Relaxed point defects in K2Pt3S4 (Fmmm)

Each is one defect in a periodic cell, named by the atoms that it adds and removes. Nearby atoms may have rearranged, and its site needn't be the most stable one. Unless it was free, the lattice is the bulk crystal's, which may come from another functional.

P in place of one S atom (K12PPt18S23, charge -1), relaxed in r2SCAN:
54
Lattice="0 10.9351 0 -9.4911 0 -6.2397 -9.4911 0 6.2397" pbc="T T T"
Pt -9.49 5.492 -6.222
P -9.486 3.676 -4.79
S -9.493 7.311 -4.759
K -9.488 0.068 -4.383
K -12.698 0.03 -1.893
K -6.28 0.03 -1.895
K -9.491 5.446 -1.876
K -15.867 5.419 -1.843
K -3.112 5.42 -1.845
S -15.715 1.752 -1.555
S -3.259 1.756 -1.553
S -9.487 1.821 -1.485
S -12.635 3.652 -1.49
S -6.336 3.652 -1.49
S -12.648 7.278 -1.491
S -6.339 7.277 -1.492
S -15.793 9.105 -1.493
S -9.492 9.128 -1.497
S -3.19 9.108 -1.493
Pt -9.489 0.004 -0.001
Pt -17.394 2.733 0.035
Pt -14.224 2.729 -0.005
Pt -11.066 2.734 0.013
Pt -7.907 2.733 0.011
Pt -4.749 2.732 -0.002
Pt -1.578 2.733 0.034
Pt -12.644 5.466 0.003
Pt -6.335 5.465 0.003
Pt -17.396 8.211 -0.004
Pt -14.226 8.19 0.01
Pt -11.07 8.205 -0.003
Pt -7.916 8.203 -0.002
Pt -4.758 8.191 0.007
Pt -1.591 8.212 -0.002
Pt -15.803 10.923 -0.001
Pt -3.176 10.926 0
S -15.806 1.808 1.481
S -9.486 1.812 1.504
S -3.165 1.811 1.482
S -12.654 3.654 1.498
S -6.322 3.655 1.499
S -12.639 7.277 1.5
S -6.345 7.277 1.499
S -15.81 9.108 1.498
S -9.493 9.127 1.487
S -3.18 9.111 1.498
K -12.678 0.004 1.869
K -6.3 0.003 1.87
K -15.877 5.423 1.873
K -3.104 5.426 1.871
K -9.489 5.472 1.919
K -9.489 0.038 4.388
S -9.495 7.421 4.684
S -9.485 3.66 4.776

P in place of one S atom (K12PPt18S23, charge +1), relaxed in r2SCAN:
54
Lattice="0 10.9351 0 -9.4911 0 -6.2397 -9.4911 0 6.2397" pbc="T T T"
P -9.338 3.539 -4.771
S -9.586 7.084 -4.763
K -9.484 10.812 -4.297
K -12.632 0.043 -1.866
K -15.773 5.442 -1.876
K -3.28 5.494 -1.899
K -6.317 0.039 -1.847
K -9.495 5.446 -1.826
S -15.629 1.754 -1.549
S -9.483 1.808 -1.456
S -3.186 1.85 -1.496
S -12.601 3.733 -1.458
S -6.325 3.674 -1.46
S -6.291 7.334 -1.46
S -15.961 9.102 -1.456
S -9.506 9.078 -1.452
S -3.103 9.194 -1.47
S -12.74 7.375 -1.438
Pt -0.256 5.282 -0.057
Pt -15.902 0.003 0.004
Pt -3.033 0.073 0.034
Pt -17.355 2.578 0.011
Pt -14.168 2.743 0.008
Pt -7.901 2.741 0.025
Pt -11.042 2.774 0.03
Pt -4.732 2.757 0.024
Pt -1.559 2.852 0.028
Pt -12.691 5.544 0.039
Pt -6.302 5.503 0.022
Pt -17.483 8.092 0.025
Pt -1.572 8.121 -0.039
Pt -11.118 8.228 0.041
Pt -7.899 8.201 0.032
Pt -14.333 8.273 0.039
Pt -4.704 8.275 0.01
Pt -9.496 10.918 0.022
S -15.72 1.808 1.5
S -9.481 1.803 1.509
S -3.123 1.908 1.519
S -12.624 3.711 1.51
S -6.322 3.678 1.506
S -6.269 7.331 1.504
S -12.743 7.372 1.53
S -15.981 9.126 1.517
S -9.496 9.088 1.518
S -3.068 9.148 1.475
K -9.503 5.479 1.849
K -12.623 0.036 1.878
K -6.332 0.008 1.871
K -15.791 5.464 1.92
K -3.234 5.514 1.919
K -9.499 10.871 4.346
S -9.421 3.494 4.725
S -9.491 7.148 4.735

P in place of one S atom (K12PPt18S23, atomic moments summing to 0.9 μB), relaxed in r2SCAN:
54
Lattice="0 10.9351 0 -9.4911 0 -6.2397 -9.4911 0 6.2397" pbc="T T T"
P -9.377 3.569 -4.755
S -9.582 7.145 -4.76
K -9.474 10.868 -4.338
K -12.656 0.042 -1.861
K -6.302 0.045 -1.859
K -15.822 5.418 -1.855
K -3.214 5.471 -1.873
K -9.496 5.447 -1.841
S -15.637 1.723 -1.543
S -9.482 1.812 -1.462
S -3.214 1.842 -1.519
S -12.612 3.708 -1.466
S -6.336 3.678 -1.465
S -12.706 7.342 -1.454
S -6.299 7.321 -1.464
S -15.921 9.077 -1.461
S -9.501 9.101 -1.465
S -3.139 9.189 -1.474
Pt -3.079 0.07 0.021
Pt -17.336 2.651 0.033
Pt -14.179 2.73 0.012
Pt -7.905 2.744 0.027
Pt -11.049 2.761 0.028
Pt -4.741 2.762 0.019
Pt -1.554 2.82 0.041
Pt -0.169 5.334 -0.022
Pt -12.668 5.517 0.03
Pt -6.31 5.5 0.023
Pt -17.474 8.095 0.015
Pt -14.308 8.216 0.032
Pt -11.104 8.228 0.03
Pt -7.903 8.209 0.023
Pt -1.596 8.167 -0.015
Pt -4.724 8.266 0.017
Pt -15.86 10.902 0.014
Pt -9.491 10.93 0.021
S -15.732 1.783 1.502
S -9.482 1.807 1.513
S -3.136 1.896 1.509
S -12.63 3.696 1.512
S -6.327 3.679 1.512
S -12.706 7.339 1.524
S -6.293 7.321 1.509
S -15.941 9.086 1.512
S -9.495 9.108 1.512
S -3.113 9.169 1.493
K -12.65 0.031 1.874
K -6.313 0.01 1.878
K -15.842 5.436 1.894
K -9.503 5.477 1.881
K -3.187 5.486 1.904
K -9.481 10.895 4.377
S -9.406 3.531 4.742
S -9.539 7.235 4.709
